Relaxed structures: Pm-3n Mo3Ga(110) on P2/c MgWO4(010)

2 cells of Mo3Ga(110) on 3 of MgWO4(010), with [001] along [001]; the film is strained by +0.3% and −0.7% in the plane and +0.2% along its normal. The learned potential PET-MAD placed the film on the substrate, for up to three pairs of terminations. DFT then relaxed up to 6 Å on each side of the interface, with the rest of the substrate held and the rest of the film rigid, and the same atoms of each slab alone.

The interface (16 Ga, 24 Mg, 48 Mo, 96 O and 24 W atoms), relaxed in r2SCAN+rVV10:
208
Lattice="0.0375 4.9075 0 -13.974 0 0 0 0 50.4" pbc="T T F"
O -10.507 2.796 7.371
O -5.849 2.796 7.371
O -1.191 2.796 7.371
O -12.739 4.578 7.367
O -8.081 4.578 7.367
O -3.423 4.578 7.367
Mg -9.313 1.234 7.916
Mg -4.655 1.234 7.916
Mg 0.003 1.234 7.916
W -11.625 3.686 8.43
W -6.967 3.686 8.43
W -2.309 3.686 8.43
O -10.621 0.274 8.95
O -5.963 0.274 8.95
O -1.305 0.274 8.95
O -12.662 2.193 8.951
O -8.004 2.193 8.951
O -3.346 2.193 8.951
O -10.602 2.739 10.133
O -5.944 2.739 10.133
O -1.286 2.739 10.133
O -12.637 4.63 10.13
O -7.979 4.63 10.13
O -3.321 4.63 10.13
W -11.635 1.23 10.6
W -6.977 1.23 10.6
W -2.319 1.23 10.6
Mg -9.288 3.682 11.393
Mg -4.63 3.682 11.393
Mg 0.028 3.682 11.393
O -10.448 0.475 11.703
O -5.79 0.475 11.703
O -1.132 0.475 11.703
O -12.828 1.978 11.701
O -8.17 1.978 11.701
O -3.512 1.978 11.701
O -10.42 2.936 13.062
O -5.762 2.936 13.062
O -1.104 2.936 13.062
O -12.813 4.426 13.062
O -8.155 4.426 13.062
O -3.497 4.426 13.062
Mg -9.307 1.227 13.339
Mg -4.649 1.227 13.339
Mg 0.009 1.227 13.339
W -11.617 3.681 14.171
W -6.959 3.681 14.171
W -2.301 3.681 14.171
O -10.629 0.318 14.598
O -5.971 0.318 14.598
O -1.313 0.318 14.598
O -12.642 2.136 14.598
O -7.984 2.136 14.598
O -3.326 2.136 14.598
O -10.61 2.771 15.809
O -5.952 2.771 15.809
O -1.294 2.771 15.809
O -12.624 4.59 15.809
O -7.966 4.59 15.809
O -3.308 4.59 15.809
W -11.636 1.227 16.236
W -6.978 1.227 16.236
W -2.32 1.227 16.236
Mg -9.288 3.681 17.068
Mg -4.63 3.681 17.068
Mg 0.028 3.681 17.068
O -10.439 0.482 17.346
O -5.781 0.482 17.346
O -1.123 0.482 17.346
O -12.832 1.972 17.346
O -8.174 1.972 17.346
O -3.516 1.972 17.346
O -10.42 2.936 18.713
O -5.762 2.936 18.713
O -1.104 2.936 18.713
O -12.813 4.426 18.713
O -8.155 4.426 18.713
O -3.497 4.426 18.713
Mg -9.307 1.227 18.99
Mg -4.649 1.227 18.99
Mg 0.009 1.227 18.99
W -11.617 3.681 19.822
W -6.959 3.681 19.822
W -2.301 3.681 19.822
O -10.629 0.318 20.249
O -5.971 0.318 20.249
O -1.313 0.318 20.249
O -12.642 2.136 20.249
O -7.984 2.136 20.249
O -3.326 2.136 20.249
O -10.61 2.771 21.46
O -5.952 2.771 21.46
O -1.294 2.771 21.46
O -12.624 4.59 21.46
O -7.966 4.59 21.46
O -3.308 4.59 21.46
W -11.636 1.227 21.887
W -6.978 1.227 21.887
W -2.32 1.227 21.887
Mg -9.288 3.681 22.719
Mg -4.63 3.681 22.719
Mg 0.028 3.681 22.719
O -10.439 0.482 22.997
O -5.781 0.482 22.997
O -1.123 0.482 22.997
O -12.832 1.972 22.997
O -8.174 1.972 22.997
O -3.516 1.972 22.997
O -1.158 2.866 24.343
O -5.78 2.924 24.374
O -10.397 2.979 24.364
O -8.123 4.408 24.364
O -3.53 4.398 24.367
O -12.769 4.516 24.355
Mg -9.231 1.252 24.62
Mg -4.748 1.174 24.68
Mg 0.007 1.24 24.698
W -2.424 3.515 25.448
W -11.473 3.897 25.442
W -6.983 3.62 25.513
O -10.572 0.511 25.902
O -8.006 2.129 25.936
O -1.227 0.026 25.98
O -5.983 0.235 26.026
O -3.411 2.004 25.952
O -12.723 2.477 26.002
O -1.325 2.472 27.015
O -12.591 0.045 27.056
O -5.958 2.646 27.12
O -10.603 3.004 27.107
O -3.303 4.406 27.089
O -8.103 4.664 27.056
Mg -13.928 3.705 27.252
W -2.298 1.011 27.587
W -11.704 1.551 27.631
W -6.999 1.114 27.661
Mg -4.58 3.478 28.216
Mg -9.418 3.962 28.377
O -8.089 2.455 28.554
O -0.939 4.877 28.611
O -5.844 0.089 28.671
O -12.822 2.515 28.71
O -10.6 0.641 28.885
O -3.484 1.928 28.857
Mo -2.04 0.939 30.117
Mo -6.953 3.627 30.104
Mo -8.943 1.524 30.163
Mo -13.879 3.81 30.181
Mo -11.44 0.133 31.026
Mo -4.419 2.445 31.017
Mo -11.404 2.645 31.114
Mo -4.42 4.854 31.092
Mo -7.067 1.299 31.75
Mo -0.069 1.286 31.745
Mo -1.776 3.658 31.75
Mo -8.782 3.789 31.719
Ga -2.668 1.235 32.73
Ga -9.659 1.313 32.734
Ga -6.201 3.721 32.714
Ga -13.181 3.757 32.748
Mo -12.31 1.297 33.555
Mo -5.322 1.273 33.556
Mo -3.554 3.698 33.561
Mo -10.529 3.767 33.562
Mo -7.94 0.062 34.444
Mo -7.922 2.519 34.444
Mo -0.943 2.495 34.448
Mo -0.957 0.043 34.454
Mo -10.567 1.292 35.312
Mo -3.585 1.274 35.305
Mo -12.263 3.739 35.321
Mo -5.281 3.729 35.312
Ga -13.176 1.28 36.183
Ga -6.189 1.28 36.183
Ga -9.662 3.737 36.182
Ga -2.675 3.737 36.182
Mo -8.809 1.282 37.057
Mo -1.822 1.282 37.057
Mo -7.043 3.736 37.056
Mo -0.056 3.736 37.056
Mo -11.436 0.054 37.932
Mo -4.449 0.054 37.932
Mo -11.419 2.509 37.93
Mo -4.432 2.509 37.93
Mo -7.069 1.286 38.801
Mo -0.082 1.286 38.801
Mo -8.782 3.735 38.802
Mo -1.795 3.735 38.802
Ga -9.679 1.283 39.653
Ga -2.692 1.283 39.653
Ga -13.158 3.738 39.652
Ga -6.171 3.738 39.652
Mo -12.234 1.282 40.542
Mo -5.247 1.282 40.542
Mo -10.604 3.737 40.544
Mo -3.617 3.737 40.544
Mo -7.945 0.055 41.356
Mo -0.958 0.055 41.356
Mo -7.925 2.507 41.35
Mo -0.938 2.507 41.35
Mo -10.464 1.288 42.252
Mo -3.477 1.288 42.252
Mo -12.371 3.727 42.252
Mo -5.384 3.727 42.252
Ga -13.142 1.276 43.05
Ga -6.155 1.276 43.05
Ga -9.693 3.736 43.051
Ga -2.706 3.736 43.051

The strained slab of Pm-3n Mo3Ga(110) alone (16 Ga and 48 Mo atoms), relaxed in r2SCAN+rVV10:
64
Lattice="0.0375 4.9075 0 -13.974 0 0 0 0 25.92" pbc="T T F"
Mo -8.905 1.236 6.509
Mo -1.918 1.229 6.509
Mo -13.851 3.709 6.509
Mo -6.864 3.7 6.509
Mo -11.396 0.014 7.416
Mo -4.41 0.012 7.416
Mo -11.379 2.469 7.416
Mo -4.393 2.466 7.416
Mo -7.042 1.244 8.002
Mo -0.055 1.244 8.002
Mo -8.729 3.697 8.002
Mo -1.742 3.697 8.002
Ga -9.615 1.242 9.069
Ga -2.628 1.242 9.069
Ga -13.143 3.699 9.069
Ga -6.156 3.699 9.069
Mo -12.29 1.244 9.878
Mo -5.303 1.243 9.878
Mo -10.467 3.697 9.878
Mo -3.48 3.696 9.878
Mo -7.905 0.015 10.775
Mo -0.918 0.015 10.775
Mo -7.884 2.469 10.773
Mo -0.897 2.469 10.772
Mo -10.533 1.243 11.631
Mo -3.546 1.243 11.631
Mo -12.225 3.695 11.631
Mo -5.238 3.695 11.631
Ga -13.135 1.24 12.504
Ga -6.148 1.24 12.504
Ga -9.622 3.697 12.502
Ga -2.635 3.697 12.502
Mo -8.769 1.242 13.378
Mo -1.782 1.242 13.378
Mo -7.003 3.696 13.377
Mo -0.016 3.696 13.377
Mo -11.395 0.015 14.253
Mo -4.408 0.015 14.253
Mo -11.379 2.469 14.25
Mo -4.392 2.469 14.25
Mo -7.029 1.246 15.122
Mo -0.042 1.246 15.122
Mo -8.742 3.695 15.122
Mo -1.755 3.695 15.122
Ga -9.638 1.243 15.973
Ga -2.651 1.243 15.973
Ga -13.117 3.698 15.973
Ga -6.13 3.698 15.973
Mo -12.194 1.242 16.863
Mo -5.207 1.242 16.863
Mo -10.563 3.697 16.864
Mo -3.577 3.697 16.864
Mo -7.904 0.015 17.677
Mo -0.917 0.015 17.677
Mo -7.884 2.467 17.671
Mo -0.897 2.467 17.671
Mo -10.424 1.248 18.573
Mo -3.437 1.248 18.573
Mo -12.33 3.687 18.573
Mo -5.343 3.687 18.573
Ga -13.102 1.236 19.37
Ga -6.115 1.236 19.37
Ga -9.653 3.696 19.371
Ga -2.666 3.696 19.371

The interface (16 Ga, 24 Mg, 48 Mo, 96 O and 24 W atoms), relaxed in r2SCAN+rVV10:
208
Lattice="0.0375 4.9075 0 -13.974 0 0 0 0 50.4" pbc="T T F"
O -10.507 2.796 6.917
O -5.849 2.796 6.917
O -1.191 2.796 6.917
O -12.739 4.578 6.913
O -8.081 4.578 6.913
O -3.423 4.578 6.913
Mg -9.313 1.234 7.462
Mg -4.655 1.234 7.462
Mg 0.003 1.234 7.462
W -11.625 3.686 7.975
W -6.967 3.686 7.975
W -2.309 3.686 7.975
O -10.621 0.274 8.495
O -5.963 0.274 8.495
O -1.305 0.274 8.495
O -12.662 2.193 8.497
O -8.004 2.193 8.497
O -3.346 2.193 8.497
O -10.602 2.739 9.679
O -5.944 2.739 9.679
O -1.286 2.739 9.679
O -12.637 4.63 9.675
O -7.979 4.63 9.675
O -3.321 4.63 9.675
W -11.635 1.23 10.146
W -6.977 1.23 10.146
W -2.319 1.23 10.146
Mg -9.288 3.682 10.938
Mg -4.63 3.682 10.938
Mg 0.028 3.682 10.938
O -10.448 0.475 11.248
O -5.79 0.475 11.248
O -1.132 0.475 11.248
O -12.828 1.978 11.247
O -8.17 1.978 11.247
O -3.512 1.978 11.247
O -10.42 2.936 12.607
O -5.762 2.936 12.607
O -1.104 2.936 12.607
O -12.813 4.426 12.607
O -8.155 4.426 12.607
O -3.497 4.426 12.607
Mg -9.307 1.227 12.885
Mg -4.649 1.227 12.885
Mg 0.009 1.227 12.885
W -11.617 3.681 13.717
W -6.959 3.681 13.717
W -2.301 3.681 13.717
O -10.629 0.318 14.144
O -5.971 0.318 14.144
O -1.313 0.318 14.144
O -12.642 2.136 14.144
O -7.984 2.136 14.144
O -3.326 2.136 14.144
O -10.61 2.771 15.355
O -5.952 2.771 15.355
O -1.294 2.771 15.355
O -12.624 4.59 15.355
O -7.966 4.59 15.355
O -3.308 4.59 15.355
W -11.636 1.227 15.782
W -6.978 1.227 15.782
W -2.32 1.227 15.782
Mg -9.288 3.681 16.614
Mg -4.63 3.681 16.614
Mg 0.028 3.681 16.614
O -10.439 0.482 16.891
O -5.781 0.482 16.891
O -1.123 0.482 16.891
O -12.832 1.972 16.891
O -8.174 1.972 16.891
O -3.516 1.972 16.891
O -10.42 2.936 18.259
O -5.762 2.936 18.259
O -1.104 2.936 18.259
O -12.813 4.426 18.259
O -8.155 4.426 18.259
O -3.497 4.426 18.259
Mg -9.307 1.227 18.536
Mg -4.649 1.227 18.536
Mg 0.009 1.227 18.536
W -11.617 3.681 19.368
W -6.959 3.681 19.368
W -2.301 3.681 19.368
O -10.629 0.318 19.795
O -5.971 0.318 19.795
O -1.313 0.318 19.795
O -12.642 2.136 19.795
O -7.984 2.136 19.795
O -3.326 2.136 19.795
O -10.61 2.771 21.006
O -5.952 2.771 21.006
O -1.294 2.771 21.006
O -12.624 4.59 21.006
O -7.966 4.59 21.006
O -3.308 4.59 21.006
W -11.636 1.227 21.433
W -6.978 1.227 21.433
W -2.32 1.227 21.433
Mg -9.288 3.681 22.265
Mg -4.63 3.681 22.265
Mg 0.028 3.681 22.265
O -10.439 0.482 22.542
O -5.781 0.482 22.542
O -1.123 0.482 22.542
O -12.832 1.972 22.542
O -8.174 1.972 22.542
O -3.516 1.972 22.542
O -10.428 2.92 23.941
O -1.076 2.92 23.899
O -12.788 4.414 23.948
O -3.488 4.415 23.868
O -5.738 2.982 23.959
O -8.126 4.473 23.954
Mg -13.938 1.223 24.157
Mg -9.312 1.233 24.243
Mg -4.668 1.221 24.186
W -2.347 3.613 24.971
W -11.635 3.628 25.068
W -6.928 3.74 25.066
O -1.254 0.255 25.367
O -3.27 2.067 25.37
O -12.659 2.087 25.506
O -7.964 2.221 25.457
O -10.585 0.218 25.573
O -5.929 0.374 25.557
O -3.208 4.451 26.6
O -10.629 2.684 26.679
O -1.163 2.683 26.659
O -5.919 2.848 26.731
O -12.66 4.527 26.733
O -7.906 4.639 26.726
W -2.072 1.086 26.967
W -11.667 1.159 27.134
W -6.988 1.33 27.154
Mg -9.348 3.773 27.693
Mg -4.447 3.546 27.878
O -3.4 1.78 28.015
Mg -13.917 3.568 28.002
O -8.346 2.069 28.064
O -1.055 0.327 28.177
O -10.638 0.309 28.436
O -12.64 2.016 28.486
O -6.01 0.901 28.603
Ga -9.658 2.022 29.876
Ga -2.937 2.094 29.918
Mo -10.444 4.44 30.498
Mo -5.753 1.566 30.589
Mo -12.666 2.016 30.563
Mo -3.546 4.458 30.723
Mo -1.171 0.733 31.549
Mo -1.133 3.151 31.549
Mo -8.157 0.695 31.598
Mo -8.059 3.143 31.602
Mo -12.483 4.39 32.075
Mo -10.833 1.968 32.244
Mo -5.492 4.344 32.231
Mo -3.867 1.895 32.321
Ga -13.345 1.923 33.214
Ga -9.927 4.388 33.185
Ga -2.883 4.367 33.248
Ga -6.367 1.885 33.26
Mo -0.214 4.377 34.037
Mo -9.028 1.931 34.058
Mo -2.024 1.92 34.054
Mo -7.229 4.351 34.072
Mo -11.628 0.704 34.931
Mo -4.634 0.686 34.946
Mo -11.612 3.156 34.926
Mo -4.627 3.138 34.955
Mo -7.252 1.927 35.803
Mo -0.265 1.927 35.803
Mo -8.975 4.373 35.804
Mo -1.988 4.373 35.804
Ga -9.87 1.922 36.678
Ga -2.883 1.922 36.678
Ga -13.343 4.378 36.677
Ga -6.356 4.378 36.677
Mo -12.49 1.923 37.552
Mo -5.503 1.923 37.552
Mo -10.725 4.378 37.551
Mo -3.738 4.378 37.551
Mo -8.141 0.698 38.413
Mo -1.154 0.698 38.413
Mo -8.123 3.147 38.41
Mo -1.136 3.147 38.41
Mo -10.735 1.927 39.308
Mo -3.748 1.927 39.308
Mo -12.461 4.377 39.278
Mo -5.474 4.377 39.278
Ga -13.386 1.925 40.114
Ga -6.399 1.925 40.114
Ga -9.857 4.378 40.133
Ga -2.87 4.378 40.133
Mo -7.3 4.377 41.04
Mo -0.313 4.377 41.04
Mo -8.966 1.922 41.169
Mo -1.979 1.922 41.169
Mo -11.674 0.678 41.801
Mo -4.687 0.678 41.801
Mo -11.644 3.166 41.797
Mo -4.657 3.166 41.797
Mo -7.082 1.923 42.701
Mo -0.095 1.923 42.701
Mo -9.014 4.375 42.672
Mo -2.027 4.375 42.672
Ga -13.377 4.371 43.579
Ga -6.39 4.371 43.579

The strained slab of Pm-3n Mo3Ga(110) alone (16 Ga and 48 Mo atoms), relaxed in r2SCAN+rVV10:
64
Lattice="0.0375 4.9075 0 -13.974 0 0 0 0 26.88" pbc="T T F"
Ga -9.846 1.902 6.556
Ga -2.859 1.903 6.556
Mo -12.446 1.919 7.41
Mo -5.459 1.915 7.41
Mo -10.518 4.36 7.378
Mo -3.531 4.361 7.378
Mo -8.127 0.698 8.307
Mo -1.141 0.698 8.308
Mo -8.116 3.103 8.307
Mo -1.128 3.103 8.306
Mo -12.414 4.357 8.917
Mo -5.427 4.358 8.917
Mo -10.759 1.905 9.085
Mo -3.772 1.905 9.085
Ga -13.314 1.903 9.974
Ga -6.327 1.903 9.974
Ga -9.837 4.358 9.984
Ga -2.85 4.358 9.984
Mo -8.949 1.903 10.841
Mo -1.962 1.903 10.841
Mo -7.157 4.359 10.813
Mo -0.17 4.359 10.813
Mo -11.573 0.678 11.707
Mo -4.586 0.678 11.707
Mo -11.553 3.131 11.704
Mo -4.566 3.131 11.704
Mo -7.193 1.908 12.565
Mo -0.206 1.908 12.565
Mo -8.915 4.354 12.566
Mo -1.928 4.354 12.566
Ga -9.81 1.903 13.44
Ga -2.823 1.903 13.44
Ga -13.284 4.359 13.439
Ga -6.297 4.359 13.439
Mo -12.431 1.904 14.315
Mo -5.444 1.904 14.315
Mo -10.665 4.359 14.313
Mo -3.678 4.359 14.313
Mo -8.081 0.679 15.176
Mo -1.094 0.679 15.176
Mo -8.064 3.128 15.172
Mo -1.077 3.128 15.172
Mo -12.401 4.358 16.04
Mo -5.414 4.358 16.04
Mo -10.675 1.908 16.07
Mo -3.688 1.908 16.07
Ga -13.326 1.906 16.877
Ga -6.339 1.906 16.877
Ga -9.798 4.359 16.896
Ga -2.811 4.359 16.896
Mo -7.24 4.358 17.802
Mo -0.253 4.358 17.802
Mo -8.906 1.903 17.932
Mo -1.919 1.903 17.932
Mo -11.614 0.659 18.563
Mo -4.627 0.659 18.563
Mo -11.584 3.147 18.559
Mo -4.597 3.147 18.559
Mo -8.954 4.357 19.435
Mo -1.967 4.357 19.435
Mo -7.022 1.904 19.464
Mo -0.035 1.904 19.464
Ga -13.317 4.352 20.341
Ga -6.33 4.352 20.341

The interface (16 Ga, 24 Mg, 48 Mo, 96 O and 24 W atoms), relaxed in r2SCAN+rVV10:
208
Lattice="0.0375 4.9075 0 -13.974 0 0 0 0 50.4" pbc="T T F"
O -10.507 2.796 7.196
O -5.849 2.796 7.196
O -1.191 2.796 7.196
O -12.739 4.578 7.192
O -8.081 4.578 7.192
O -3.423 4.578 7.192
Mg -9.313 1.234 7.741
Mg -4.655 1.234 7.741
Mg 0.003 1.234 7.741
W -11.625 3.686 8.254
W -6.967 3.686 8.254
W -2.309 3.686 8.254
O -10.621 0.274 8.774
O -5.963 0.274 8.774
O -1.305 0.274 8.774
O -12.662 2.193 8.776
O -8.004 2.193 8.776
O -3.346 2.193 8.776
O -10.602 2.739 9.958
O -5.944 2.739 9.958
O -1.286 2.739 9.958
O -12.637 4.63 9.954
O -7.979 4.63 9.954
O -3.321 4.63 9.954
W -11.635 1.23 10.425
W -6.977 1.23 10.425
W -2.319 1.23 10.425
Mg -9.288 3.682 11.217
Mg -4.63 3.682 11.217
Mg 0.028 3.682 11.217
O -10.448 0.475 11.528
O -5.79 0.475 11.528
O -1.132 0.475 11.528
O -12.828 1.978 11.526
O -8.17 1.978 11.526
O -3.512 1.978 11.526
O -10.42 2.936 12.886
O -5.762 2.936 12.886
O -1.104 2.936 12.886
O -12.813 4.426 12.886
O -8.155 4.426 12.886
O -3.497 4.426 12.886
Mg -9.307 1.227 13.164
Mg -4.649 1.227 13.164
Mg 0.009 1.227 13.164
W -11.617 3.681 13.996
W -6.959 3.681 13.996
W -2.301 3.681 13.996
O -10.629 0.318 14.423
O -5.971 0.318 14.423
O -1.313 0.318 14.423
O -12.642 2.136 14.423
O -7.984 2.136 14.423
O -3.326 2.136 14.423
O -10.61 2.771 15.634
O -5.952 2.771 15.634
O -1.294 2.771 15.634
O -12.624 4.59 15.634
O -7.966 4.59 15.634
O -3.308 4.59 15.634
W -11.636 1.227 16.061
W -6.978 1.227 16.061
W -2.32 1.227 16.061
Mg -9.288 3.681 16.893
Mg -4.63 3.681 16.893
Mg 0.028 3.681 16.893
O -10.439 0.482 17.17
O -5.781 0.482 17.17
O -1.123 0.482 17.17
O -12.832 1.972 17.17
O -8.174 1.972 17.17
O -3.516 1.972 17.17
O -10.42 2.936 18.538
O -5.762 2.936 18.538
O -1.104 2.936 18.538
O -12.813 4.426 18.538
O -8.155 4.426 18.538
O -3.497 4.426 18.538
Mg -9.307 1.227 18.815
Mg -4.649 1.227 18.815
Mg 0.009 1.227 18.815
W -11.617 3.681 19.647
W -6.959 3.681 19.647
W -2.301 3.681 19.647
O -10.629 0.318 20.074
O -5.971 0.318 20.074
O -1.313 0.318 20.074
O -12.642 2.136 20.074
O -7.984 2.136 20.074
O -3.326 2.136 20.074
O -10.61 2.771 21.285
O -5.952 2.771 21.285
O -1.294 2.771 21.285
O -12.624 4.59 21.285
O -7.966 4.59 21.285
O -3.308 4.59 21.285
W -11.636 1.227 21.712
W -6.978 1.227 21.712
W -2.32 1.227 21.712
Mg -9.288 3.681 22.544
Mg -4.63 3.681 22.544
Mg 0.028 3.681 22.544
O -10.439 0.482 22.821
O -5.781 0.482 22.821
O -1.123 0.482 22.821
O -12.832 1.972 22.821
O -8.174 1.972 22.821
O -3.516 1.972 22.821
O -10.431 2.936 24.215
O -5.762 2.941 24.185
O -1.11 2.931 24.179
O -12.8 4.425 24.216
O -8.146 4.43 24.178
O -3.494 4.421 24.185
Mg -13.946 1.234 24.481
Mg -9.321 1.22 24.481
Mg -4.647 1.227 24.469
W -11.616 3.68 25.334
W -6.947 3.7 25.286
W -2.311 3.66 25.287
O -5.97 0.316 25.722
O -1.308 0.3 25.699
O -3.321 2.137 25.723
O -7.982 2.153 25.699
O -10.619 0.3 25.785
O -12.645 2.152 25.785
O -1.227 2.731 26.908
O -5.939 2.771 26.943
O -8.022 4.627 26.908
O -3.309 4.588 26.943
O -10.591 2.751 26.979
O -12.633 4.607 26.981
W -2.236 1.18 27.345
W -7.045 1.271 27.344
W -11.629 1.225 27.444
Mg -13.908 3.611 28.125
Mg -9.314 3.746 28.12
Mg -4.623 3.678 28.143
O -1.126 0.36 28.433
O -8.16 2.088 28.43
O -5.95 0.381 28.491
O -3.335 2.069 28.49
O -10.539 0.417 28.624
O -12.718 2.033 28.625
Ga -6.296 0.049 30.524
Ga -2.973 2.4 30.523
Ga -13.355 0.021 30.606
Ga -9.884 2.432 30.606
Mo -12.57 2.479 31.143
Mo -10.633 4.882 31.145
Mo -5.588 2.502 31.381
Mo -3.64 4.855 31.38
Mo -8.105 1.233 32.196
Mo -1.163 1.219 32.195
Mo -8.083 3.69 32.173
Mo -1.143 3.669 32.171
Mo -10.829 2.463 33.012
Mo -3.813 2.452 33.041
Mo -12.372 4.895 33.012
Mo -5.413 4.907 33.04
Ga -9.876 0.001 33.872
Ga -13.362 2.448 33.87
Ga -6.379 2.455 33.939
Ga -2.847 4.903 33.939
Mo -7.262 0.002 34.767
Mo -0.27 0.001 34.758
Mo -8.995 2.452 34.758
Mo -2.002 2.45 34.766
Mo -11.616 1.228 35.627
Mo -4.63 1.228 35.65
Mo -11.603 3.682 35.632
Mo -4.615 3.682 35.655
Mo -7.246 2.458 36.505
Mo -0.259 2.458 36.505
Mo -8.968 4.904 36.506
Mo -1.981 4.904 36.506
Ga -13.374 0.002 37.379
Ga -6.387 0.002 37.379
Ga -9.863 2.453 37.38
Ga -2.877 2.453 37.38
Mo -10.756 0.002 38.253
Mo -3.769 0.002 38.253
Mo -12.484 2.454 38.254
Mo -5.497 2.454 38.254
Mo -8.124 1.226 39.118
Mo -1.137 1.226 39.118
Mo -8.107 3.679 39.112
Mo -1.12 3.679 39.112
Mo -10.732 2.457 39.983
Mo -3.745 2.457 39.983
Mo -12.47 4.907 39.985
Mo -5.483 4.907 39.985
Ga -9.865 0.006 40.812
Ga -2.878 0.006 40.812
Ga -13.372 2.458 40.817
Ga -6.385 2.458 40.817
Mo -7.296 0.008 41.873
Mo -0.309 0.008 41.873
Mo -8.957 2.466 41.871
Mo -1.97 2.466 41.871
Mo -11.58 1.258 42.468
Mo -4.593 1.258 42.468
Mo -11.638 3.718 42.462
Mo -4.651 3.718 42.462
Mo -7.112 2.218 43.342
Mo -0.124 2.218 43.342
Mo -9.118 4.701 43.342
Mo -2.131 4.701 43.342

The strained slab of Pm-3n Mo3Ga(110) alone (16 Ga and 48 Mo atoms), relaxed in r2SCAN+rVV10:
64
Lattice="0.0375 4.9075 0 -13.974 0 0 0 0 25.92" pbc="T T F"
Ga -9.919 2.446 6.556
Ga -2.932 2.447 6.556
Ga -13.262 4.902 6.556
Ga -6.275 4.901 6.556
Mo -12.541 2.445 7.319
Mo -5.554 2.444 7.319
Mo -10.641 4.905 7.319
Mo -3.654 4.906 7.319
Mo -8.117 1.221 8.21
Mo -1.13 1.222 8.21
Mo -8.097 3.675 8.205
Mo -1.11 3.675 8.206
Mo -10.804 2.448 9.053
Mo -3.817 2.448 9.053
Mo -12.378 4.902 9.054
Mo -5.391 4.901 9.054
Ga -13.356 2.448 9.939
Ga -6.37 2.448 9.939
Ga -9.825 4.902 9.939
Ga -2.838 4.902 9.939
Mo -8.986 2.449 10.797
Mo -1.999 2.449 10.797
Mo -7.209 4.904 10.797
Mo -0.222 4.904 10.797
Mo -11.609 1.224 11.678
Mo -4.622 1.224 11.677
Mo -11.592 3.678 11.675
Mo -4.605 3.678 11.675
Mo -7.236 2.454 12.537
Mo -0.249 2.454 12.537
Mo -8.959 4.9 12.538
Mo -1.972 4.9 12.538
Ga -9.854 2.449 13.412
Ga -2.867 2.449 13.412
Ga -13.328 4.905 13.411
Ga -6.341 4.905 13.411
Mo -12.475 2.45 14.286
Mo -5.488 2.45 14.286
Mo -10.709 4.905 14.285
Mo -3.722 4.905 14.285
Mo -8.098 3.674 15.144
Mo -1.11 3.674 15.144
Mo -8.115 1.221 15.15
Mo -1.128 1.221 15.15
Mo -10.723 2.453 16.015
Mo -3.736 2.453 16.015
Mo -12.461 4.903 16.017
Mo -5.474 4.903 16.017
Ga -9.855 0.001 16.843
Ga -2.869 0.001 16.843
Ga -13.363 2.454 16.849
Ga -6.376 2.454 16.849
Mo -7.286 0.004 17.905
Mo -0.299 0.004 17.905
Mo -8.947 2.461 17.903
Mo -1.96 2.461 17.903
Mo -11.571 1.253 18.5
Mo -4.584 1.253 18.5
Mo -11.629 3.714 18.494
Mo -4.642 3.714 18.494
Mo -7.102 2.213 19.373
Mo -0.115 2.213 19.373
Mo -9.109 4.697 19.373
Mo -2.122 4.697 19.373
